Relaxed structures from a DFT study of Al on Ga's site at the threading screw (c-type) dislocation in GaN (P63mc)

They can include metastable forms and reference structures, such as a clean host or a free molecule. Learned potentials proposed many of the starting structures, and made any amorphous part.

The defect in the dipole's cell (AlGa335N336, charge +2, net moment 2 μB), relaxed in r2SCAN:
672
Lattice="17.5781 -19.2567 2.5678 20.6375 19.2567 -2.5087 0 0 10.3674" pbc="T T T"
N 15.379 13.3 -1.382
N 16.967 10.535 -1.337
N 23.315 10.557 -1.305
N 24.895 13.326 -1.292
N 20.14 10.551 -1.243
N 18.545 13.314 -1.184
N 21.721 13.322 -1.159
N 23.29 16.091 -0.986
Ga 13.754 8.7 -0.914
Ga 26.522 8.724 -0.892
N 20.113 16.084 -0.941
Ga 15.349 11.45 -0.795
Ga 15.351 5.953 -0.66
Ga 24.929 5.975 -0.685
Ga 16.946 8.703 -0.683
Ga 23.333 8.721 -0.671
Ga 24.925 11.471 -0.734
Ga 20.138 8.716 -0.6
Ga 18.538 11.458 -0.616
Ga 21.732 11.466 -0.597
Ga 16.935 14.206 -0.564
Ga 18.547 5.963 -0.513
Ga 21.736 5.976 -0.518
Ga 20.127 14.21 -0.455
Ga 23.319 14.217 -0.507
Ga 23.336 3.242 -0.356
Ga 16.962 3.215 -0.332
Ga 20.152 3.224 -0.286
N 4.254 3.233 -0.241
Ga 18.516 16.954 -0.231
Ga 21.7 16.962 -0.218
Ga 12.214 0.475 0
Ga 15.393 0.469 -0.019
Ga 18.575 0.471 -0.004
Ga 21.747 0.484 0.005
Ga 24.898 0.526 -0.03
N 32.81 3.211 0.01
N 7.499 3.223 0.075
Ga 2.631 2.286 0.24
N 9.306 0.32 0.279
Ga 23.387 -2.262 0.379
Ga 5.827 2.281 0.367
Ga 34.46 2.26 0.395
N 28.262 -3.164 0.498
Ga 13.833 -2.285 0.467
N 9.051 5.95 0.51
N 31.233 5.967 0.473
Ga 26.574 -2.245 0.629
N 29.59 3.22 0.644
Ga 31.261 2.287 0.691
N 10.62 8.704 0.7
N 29.656 8.73 0.73
Ga 24.981 -5.017 0.785
N 8.957 -3.153 0.773
N 10.731 3.215 0.822
N 7.43 -5.928 0.917
Ga 12.248 -5.037 0.895
Ga 10.652 -2.274 0.904
Ga 9.048 2.396 0.882
Ga 7.393 5.035 0.882
Ga 32.876 5.027 0.853
N 28.067 5.966 0.924
N 12.222 5.945 0.976
N 13.794 8.698 1.041
Ga 10.65 -7.778 1.133
Ga 26.568 -7.783 1.084
N 26.487 8.73 1.063
Ga 28.152 -5.005 1.198
N 31.383 -3.171 1.167
Ga 8.985 7.783 1.155
N 15.391 11.442 1.159
N 24.9 11.496 1.221
N 5.814 -3.167 1.319
N 26.507 3.164 1.282
Ga 29.716 5.038 1.312
N 15.376 5.923 1.297
N 24.908 5.95 1.271
N 16.967 8.688 1.271
N 23.318 8.718 1.283
N 18.554 11.465 1.337
Ga 9.065 -4.997 1.356
N 13.802 3.143 1.434
Ga 10.583 5.037 1.397
N 18.556 5.933 1.442
N 21.735 5.945 1.437
N 20.141 8.706 1.353
N 21.727 11.479 1.356
N 16.974 14.227 1.39
N 23.308 14.252 1.448
Ga 7.477 -7.777 1.493
Ga 29.74 -7.793 1.452
N 34.516 -3.17 1.531
Ga 12.165 7.791 1.54
Ga 28.115 7.805 1.54
N 20.137 14.236 1.498
Ga 29.748 -2.228 1.572
N 16.976 3.166 1.624
N 23.342 3.179 1.601
Ga 31.329 -5.045 1.699
N 7.174 -0.38 1.689
N 28.312 0.355 1.672
N 20.16 3.177 1.67
Ga 13.758 10.536 1.651
Ga 26.522 10.564 1.712
N 18.543 16.993 1.723
N 21.71 17.001 1.736
Ga 5.873 -5.039 1.785
N 4.166 -0.395 1.815
Ga 28.139 2.311 1.834
Ga 26.534 5.051 1.799
Ga 15.351 7.785 1.84
Ga 24.933 7.807 1.842
Ga 15.37 13.254 1.849
Ga 7.397 -2.276 1.893
N 1.021 -0.411 1.86
N 32.872 -0.379 1.887
N 36.062 -0.412 1.93
N 15.409 0.399 1.939
N 24.991 0.412 1.933
Ga 13.758 5.036 1.869
Ga 16.953 10.527 1.894
Ga 23.334 10.557 1.924
Ga 24.926 13.315 1.936
N 29.569 -0.284 2.041
N 12.245 0.319 1.964
N 18.589 0.418 1.952
N 21.78 0.424 1.961
Ga 18.548 7.791 1.994
Ga 21.74 7.803 1.996
Ga 20.141 10.545 1.987
Ga 18.543 13.285 2.045
Ga 12.227 2.253 2.051
Ga 16.955 5.043 2.093
Ga 23.34 5.058 2.076
Ga 21.732 13.299 2.07
Ga 4.242 -2.286 2.196
Ga 32.907 -2.301 2.174
N 2.622 2.348 2.196
Ga 20.149 5.051 2.156
Ga 23.316 16.053 2.242
N 15.394 -16.033 2.311
N 18.611 -16.026 2.256
N 17.013 -2.335 2.268
N 20.209 -2.326 2.253
N 23.416 -2.322 2.337
Ga 8.781 0.358 2.31
Ga 15.387 2.293 2.312
Ga 24.95 2.317 2.263
N 5.812 2.37 2.317
Ga 20.125 16.039 2.287
N 13.83 -2.35 2.421
Ga 18.569 2.3 2.389
Ga 21.756 2.309 2.386
N 34.442 2.339 2.354
N 17.002 -13.291 2.504
N 20.215 -13.288 2.513
N 18.612 -5.07 2.477
N 21.813 -5.062 2.529
N 18.609 -10.55 2.604
N 17.01 -7.812 2.623
N 20.213 -7.807 2.613
N 15.414 -5.076 2.573
N 26.649 -2.34 2.603
Ga 2.597 0.459 2.597
Ga 5.705 0.468 2.602
N 13.791 -13.292 2.653
N 23.428 -13.294 2.698
N 15.403 -10.552 2.68
N 21.817 -10.548 2.684
N 25.011 -5.05 2.74
Ga 13.856 -0.454 2.744
Ga 17.008 -0.453 2.691
Ga 20.184 -0.446 2.693
Ga 23.371 -0.433 2.719
Ga 34.485 0.44 2.702
Ga 31.376 0.539 2.711
Ga 37.654 0.451 2.674
N 31.234 2.417 2.663
Ga 17.015 -16.976 2.808
N 13.809 -7.81 2.787
N 23.415 -7.8 2.755
N 12.222 -5.076 2.849
Ga 26.561 -0.436 2.754
N 7.434 5.039 2.836
N 32.849 5.076 2.808
N 25.017 -10.551 2.919
N 12.2 -10.537 2.905
N 10.666 -2.363 2.873
N 8.979 2.226 2.852
N 26.603 -7.798 3.04
Ga 18.615 -3.202 2.969
Ga 21.801 -3.191 3.008
Ga 4.202 3.21 2.985
Ga 15.419 -14.228 3.128
Ga 18.608 -14.222 3.063
N 10.608 -7.769 3.091
Ga 15.443 -3.209 3.055
Ga 10.806 -0.5 3.08
N 9.033 7.763 3.113
Ga 21.793 -14.222 3.153
Ga 17.016 -11.471 3.235
Ga 20.202 -11.466 3.24
Ga 17.026 -5.961 3.195
Ga 20.208 -5.953 3.176
N 28.202 -5.061 3.155
Ga 24.995 -3.171 3.188
Ga 32.884 3.203 3.238
Ga 15.429 -8.718 3.335
Ga 18.613 -8.713 3.252
Ga 21.797 -8.708 3.321
Ga 23.389 -5.944 3.309
N 9.011 -4.98 3.319
Ga 12.295 -3.229 3.342
Ga 7.376 3.165 3.293
N 29.635 5.03 3.272
Ga 13.829 -11.468 3.385
Ga 23.384 -11.468 3.405
N 29.786 -7.799 3.409
Ga 13.85 -5.969 3.373
N 10.631 4.973 3.36
Ga 24.974 -8.711 3.54
N 7.434 -7.753 3.451
N 29.926 -2.481 3.505
N 12.206 7.756 3.498
N 28.069 7.792 3.497
Ga 12.239 -8.704 3.563
Ga 26.555 -5.954 3.61
N 31.414 -5.085 3.648
N 13.791 10.532 3.607
Ga 10.653 -11.463 3.677
Ga 10.652 -5.935 3.719
N 5.844 -4.978 3.743
Ga 28.188 -3.24 3.724
Ga 8.98 5.928 3.737
Ga 31.293 5.947 3.699
N 26.487 10.562 3.667
N 27.963 2.242 3.78
N 13.8 4.99 3.826
N 26.467 5.031 3.754
N 15.379 7.767 3.795
N 24.899 7.797 3.797
N 16.965 10.538 3.847
N 15.374 13.307 3.802
Ga 9.063 -8.696 3.896
Ga 28.15 -8.713 3.874
N 7.425 -2.16 3.854
Ga 29.636 3.213 3.881
N 18.555 7.78 3.947
N 21.727 7.794 3.949
Ga 10.573 8.7 3.928
N 20.138 10.553 3.94
N 23.313 10.56 3.878
N 24.893 13.327 3.892
Ga 29.748 -5.973 4.043
Ga 9.064 -3.164 3.985
N 12.254 2.188 4
Ga 10.608 3.168 4.046
N 16.97 5.012 4.047
N 23.309 5.037 4.029
Ga 29.702 8.717 3.958
N 18.542 13.316 4
N 21.719 13.323 4.025
Ga 7.475 -5.932 4.143
N 32.979 -2.269 4.122
Ga 29.731 -0.703 4.144
N 20.143 5.026 4.109
N 4.251 -2.233 4.151
N 24.876 2.28 4.215
Ga 12.164 5.943 4.204
Ga 28.105 5.972 4.153
N 20.109 16.085 4.243
N 23.288 16.092 4.198
N 15.388 2.248 4.265
N 18.562 2.264 4.343
N 21.731 2.274 4.339
Ga 13.754 8.702 4.27
Ga 26.521 8.726 4.291
Ga 31.387 -3.31 4.419
Ga 15.346 11.454 4.389
Ga 24.924 11.473 4.45
Ga 5.887 -3.18 4.546
N 5.838 0.535 4.533
Ga 15.352 5.955 4.525
Ga 24.925 5.983 4.5
Ga 16.945 8.705 4.5
Ga 23.331 8.724 4.513
N 16.973 -0.49 4.645
N 20.157 -0.483 4.647
N 2.64 0.5 4.55
N 37.667 0.49 4.629
Ga 26.503 3.253 4.553
Ga 20.137 8.717 4.584
Ga 18.536 11.46 4.568
Ga 21.731 11.468 4.587
Ga 16.932 14.208 4.62
N 13.762 -0.5 4.7
N 23.315 -0.478 4.672
N 26.399 -0.473 4.711
N 31.301 0.404 4.674
N 34.488 0.479 4.656
Ga 13.762 3.21 4.662
Ga 18.545 5.965 4.671
Ga 21.734 5.978 4.665
Ga 20.125 14.211 4.729
Ga 23.318 14.218 4.677
N 17.006 -16.919 4.765
Ga 34.523 -3.233 4.757
Ga 23.325 3.244 4.829
N 18.598 -3.226 4.924
Ga 7.475 -0.406 4.933
Ga 28.003 0.512 4.915
N 4.248 3.238 4.942
Ga 16.961 3.215 4.852
Ga 20.146 3.226 4.898
N 18.607 -14.177 5.017
N 15.387 -3.229 5.011
N 21.805 -3.222 4.965
N 10.427 -0.353 5.038
Ga 18.512 16.955 4.953
Ga 21.698 16.962 4.966
N 15.405 -14.183 5.083
N 21.806 -14.172 5.106
N 17.004 -5.966 5.149
N 20.213 -5.965 5.131
N 25.015 -3.218 5.148
Ga 1.051 -0.464 5.09
Ga 4.244 -0.454 5.053
Ga 32.894 -0.509 5.097
N 17.007 -11.444 5.189
N 20.211 -11.441 5.193
N 18.611 -8.704 5.205
Ga 36.084 -0.478 5.157
Ga 12.197 0.483 5.207
Ga 15.385 0.47 5.169
Ga 18.567 0.471 5.18
Ga 21.734 0.483 5.187
Ga 24.87 0.521 5.166
N 32.811 3.209 5.197
N 13.805 -11.444 5.339
N 15.404 -8.705 5.289
N 21.818 -8.707 5.275
N 13.793 -5.96 5.328
N 23.42 -5.964 5.266
N 12.156 -3.2 5.304
N 7.491 3.226 5.257
N 23.416 -11.457 5.36
N 9.239 0.416 5.404
Ga 2.629 2.287 5.423
Ga 15.419 -16.06 5.537
Ga 18.602 -16.051 5.484
N 12.198 -8.702 5.519
N 25.017 -8.719 5.496
Ga 17.006 -2.284 5.497
Ga 20.192 -2.279 5.481
N 10.608 -11.465 5.634
N 26.618 -5.957 5.569
Ga 23.377 -2.264 5.561
Ga 5.818 2.287 5.555
Ga 34.462 2.259 5.577
Ga 17.014 -13.302 5.732
Ga 20.196 -13.297 5.742
N 10.587 -5.936 5.677
Ga 18.61 -5.036 5.707
N 28.24 -3.172 5.683
Ga 13.822 -2.283 5.651
N 9.053 5.948 5.695
N 31.231 5.962 5.656
Ga 18.609 -10.545 5.834
N 28.198 -8.727 5.831
Ga 20.205 -7.789 5.842
Ga 15.425 -5.039 5.804
Ga 21.796 -5.03 5.758
Ga 26.55 -2.247 5.802
Ga 31.261 2.243 5.836
N 29.582 3.201 5.83
Ga 13.836 -13.3 5.881
Ga 23.381 -13.309 5.923
Ga 15.425 -10.547 5.909
Ga 21.795 -10.546 5.913
N 9.019 -8.702 5.852
Ga 17.019 -7.792 5.854
N 10.62 8.704 5.884
N 29.656 8.726 5.914
Ga 13.833 -7.793 6.017
Ga 23.389 -7.788 5.984
N 29.788 -5.953 6
Ga 24.975 -5.021 5.969
N 8.942 -3.148 5.96
N 10.735 3.213 6.018
Ga 32.874 5.02 6.036
Ga 24.978 -10.554 6.147
Ga 12.24 -10.546 6.132
N 7.427 -5.928 6.099
Ga 12.241 -5.03 6.079
Ga 10.63 -2.268 6.117
Ga 9.041 2.395 6.075
Ga 7.391 5.037 6.066
N 28.063 5.958 6.109
N 12.223 5.946 6.16
N 13.794 8.698 6.225
N 26.487 8.727 6.247
Ga 10.65 -7.776 6.318
Ga 26.565 -7.786 6.268
Ga 8.985 7.782 6.338
N 15.39 11.444 6.342
Ga 28.144 -5.01 6.378
N 31.355 -3.153 6.357
N 24.899 11.493 6.405
Ga 9.06 -4.996 6.542
N 5.811 -3.166 6.504
N 26.496 3.173 6.508
Ga 29.714 5.026 6.49
N 15.374 5.921 6.481
N 24.91 5.95 6.458
N 16.966 8.689 6.454
N 20.14 8.707 6.537
N 23.317 8.718 6.467
N 18.553 11.466 6.521
N 21.726 11.479 6.54
Ga 29.738 -7.793 6.635
N 13.8 3.137 6.623
Ga 10.584 5.037 6.587
N 18.555 5.933 6.625
N 21.733 5.947 6.619
N 16.972 14.229 6.574
N 23.307 14.251 6.631
Ga 7.476 -7.776 6.677
N 34.508 -3.166 6.715
Ga 29.7 -2.215 6.735
Ga 12.166 7.791 6.724
Ga 28.114 7.8 6.723
N 20.135 14.238 6.682
N 16.974 3.165 6.809
N 23.335 3.182 6.787
Ga 13.758 10.536 6.835
Ga 31.321 -5.038 6.879
N 7.163 -0.378 6.868
N 28.208 0.384 6.908
N 20.156 3.178 6.854
Ga 26.521 10.561 6.895
N 18.54 16.995 6.907
N 21.709 17.001 6.92
Ga 5.872 -5.038 6.968
N 1.019 -0.41 7.045
N 4.163 -0.393 7.003
Ga 28.126 2.32 7.017
Ga 26.53 5.053 7.003
Ga 15.35 7.784 7.024
Ga 24.932 7.808 7.026
Ga 15.369 13.254 7.032
Ga 7.389 -2.263 7.082
N 32.865 -0.373 7.073
N 36.059 -0.412 7.116
N 15.406 0.394 7.124
N 18.585 0.418 7.136
N 21.77 0.425 7.145
N 24.96 0.423 7.13
Ga 13.757 5.032 7.053
Ga 16.952 10.527 7.078
Ga 23.333 10.556 7.108
Ga 24.924 13.312 7.12
N 12.233 0.291 7.154
Ga 12.231 2.228 7.243
Ga 18.547 7.791 7.178
Ga 21.739 7.804 7.18
Ga 20.14 10.546 7.171
Ga 18.541 13.287 7.229
N 29.455 -0.275 7.286
Ga 16.954 5.042 7.277
Ga 20.148 5.051 7.34
Ga 23.337 5.06 7.259
Ga 21.731 13.299 7.254
N 18.609 -16.025 7.44
Ga 4.241 -2.285 7.379
N 20.207 -2.326 7.437
Ga 32.896 -2.296 7.353
N 2.619 2.349 7.38
Ga 23.316 16.053 7.425
N 15.395 -16.032 7.495
N 17.014 -2.337 7.452
N 23.41 -2.321 7.52
Ga 8.8 0.345 7.502
Ga 15.387 2.289 7.496
Ga 24.939 2.324 7.458
N 34.442 2.339 7.537
N 5.805 2.372 7.505
Ga 20.123 16.04 7.471
N 13.832 -2.363 7.602
Ga 18.567 2.3 7.573
Ga 21.752 2.309 7.569
N 17.001 -13.292 7.687
N 20.213 -13.286 7.697
N 18.613 -5.072 7.661
N 21.812 -5.063 7.713
N 13.79 -13.294 7.838
N 18.609 -10.55 7.787
N 17.011 -7.814 7.807
N 20.214 -7.808 7.796
N 15.417 -5.081 7.757
N 26.637 -2.331 7.782
Ga 2.596 0.46 7.782
Ga 5.712 0.468 7.786
N 31.23 2.415 7.836
N 23.427 -13.292 7.879
N 15.403 -10.555 7.863
N 21.817 -10.547 7.867
N 23.415 -7.8 7.939
N 25.01 -5.048 7.925
Ga 13.845 -0.464 7.924
Ga 17.005 -0.454 7.874
Ga 20.179 -0.446 7.877
Ga 23.358 -0.432 7.903
Ga 26.542 -0.423 7.908
Ga 34.481 0.441 7.886
Ga 31.37 0.546 7.885
Ga 37.652 0.452 7.859
Ga 17.015 -16.976 7.992
N 13.812 -7.818 7.97
N 12.23 -5.094 8.03
N 8.963 2.261 8.039
N 7.424 5.055 8.02
N 32.848 5.075 7.992
N 25.018 -10.551 8.103
N 12.2 -10.541 8.088
N 10.681 -2.425 8.073
Ga 18.607 -14.221 8.246
N 26.603 -7.797 8.224
Ga 15.445 -3.213 8.238
Ga 18.615 -3.203 8.153
Ga 21.799 -3.191 8.192
Ga 4.198 3.212 8.169
Ga 15.419 -14.228 8.311
Ga 21.792 -14.219 8.337
N 10.609 -7.776 8.274
N 28.2 -5.059 8.337
Ga 10.716 -0.543 8.275
N 9.033 7.767 8.296
Ga 17.017 -11.472 8.419
Ga 20.202 -11.465 8.423
Ga 18.614 -8.714 8.435
Ga 17.028 -5.963 8.379
Ga 20.208 -5.953 8.36
Ga 24.992 -3.168 8.371
Ga 32.881 3.202 8.414
Ga 15.431 -8.722 8.519
Ga 21.797 -8.707 8.505
Ga 23.389 -5.943 8.493
N 9.009 -4.999 8.501
Ga 12.308 -3.249 8.533
Ga 7.373 3.18 8.467
N 10.628 4.975 8.546
N 29.637 5.035 8.45
Ga 13.829 -11.471 8.568
Ga 23.384 -11.466 8.589
N 7.433 -7.759 8.634
N 29.785 -7.797 8.592
Ga 13.855 -5.979 8.556
Ga 12.24 -8.708 8.747
Ga 24.974 -8.711 8.724
N 29.917 -2.47 8.695
N 12.206 7.755 8.682
N 28.066 7.785 8.68
Ga 26.554 -5.953 8.794
N 31.411 -5.083 8.827
N 13.792 10.53 8.791
Ga 10.652 -11.467 8.86
Ga 10.656 -5.943 8.901
N 5.843 -4.985 8.926
Ga 28.173 -3.241 8.904
Ga 8.977 5.931 8.918
Ga 31.294 5.95 8.882
N 26.488 10.56 8.851
N 7.429 -2.184 9.04
N 27.946 2.295 8.986
N 13.798 4.988 9.01
N 26.471 4.985 8.968
N 15.379 7.765 8.979
N 24.902 7.79 8.981
Ga 9.063 -8.7 9.079
Ga 28.149 -8.714 9.058
Ga 29.646 3.226 9.065
N 18.556 7.778 9.131
N 21.728 7.792 9.133
Ga 10.573 8.701 9.111
Ga 29.701 8.714 9.141
Ga 29.747 -5.973 9.228
Ga 9.075 -3.184 9.159
N 12.242 2.18 9.189
Ga 10.569 3.15 9.19
N 16.971 5.011 9.231
N 23.31 5.035 9.211
Ga 7.474 -5.939 9.327
N 32.974 -2.264 9.302
N 4.253 -2.237 9.334
Ga 29.747 -0.71 9.317
N 20.145 5.025 9.293
Ga 28.102 5.964 9.337
N 15.387 2.248 9.45
N 24.921 2.307 9.413
Ga 12.16 5.939 9.387
N 18.566 2.264 9.527
N 21.741 2.274 9.523
Ga 31.391 -3.315 9.603
Ga 5.886 -3.189 9.727
N 2.645 0.498 9.735
N 5.866 0.521 9.723
Al 26.497 3.25 9.745
N 16.981 -0.49 9.829
N 20.168 -0.481 9.832
N 34.469 0.479 9.84
N 37.663 0.489 9.813
Ga 13.756 3.207 9.841
N 17.004 -16.919 9.949
Ga 34.52 -3.231 9.941
N 13.779 -0.507 9.883
N 23.338 -0.473 9.857
N 26.46 -0.458 9.877
N 31.261 0.401 9.856
N 18.603 -3.226 10.108
N 21.813 -3.218 10.149
Ga 7.508 -0.44 10.096
Ga 27.989 0.619 10.08
N 18.605 -14.177 10.201
N 15.395 -3.232 10.195
Ga 4.253 -0.457 10.232
N 15.405 -14.183 10.267
N 21.804 -14.17 10.29
N 17.007 -5.967 10.333
N 20.216 -5.963 10.315
N 25.031 -3.207 10.333
Ga 1.051 -0.464 10.273
Ga 32.879 -0.514 10.29
Ga 36.076 -0.477 10.34
N 10.498 -0.43 10.264
N 17.007 -11.444 10.372
N 20.211 -11.439 10.377
N 18.612 -8.704 10.389
N 23.425 -5.959 10.45
N 23.414 -11.451 10.543
N 13.805 -11.445 10.523
N 15.406 -8.707 10.473
N 21.818 -8.704 10.459
N 13.799 -5.967 10.513
N 12.179 -3.218 10.496
Ga 15.419 -16.06 10.721
Ga 18.6 -16.05 10.668
N 12.2 -8.704 10.703
N 25.019 -8.716 10.68
Ga 17.012 -2.284 10.681
Ga 20.198 -2.279 10.665
N 10.608 -11.464 10.817
N 26.625 -5.952 10.753
Ga 17.013 -13.302 10.916
Ga 20.194 -13.295 10.926
N 10.591 -5.94 10.861
Ga 18.613 -5.036 10.891
Ga 21.799 -5.028 10.942
Ga 18.609 -10.544 11.018
N 9.019 -8.704 11.036
N 28.199 -8.726 11.015
Ga 17.02 -7.792 11.037
Ga 20.206 -7.787 11.026
Ga 15.429 -5.041 10.987
Ga 13.836 -13.301 11.064
Ga 23.376 -13.301 11.107
Ga 15.426 -10.548 11.093
Ga 21.794 -10.542 11.097
Ga 13.835 -7.795 11.201
Ga 23.391 -7.785 11.167
N 29.793 -5.953 11.184
Ga 24.978 -10.551 11.331
Ga 12.24 -10.546 11.316
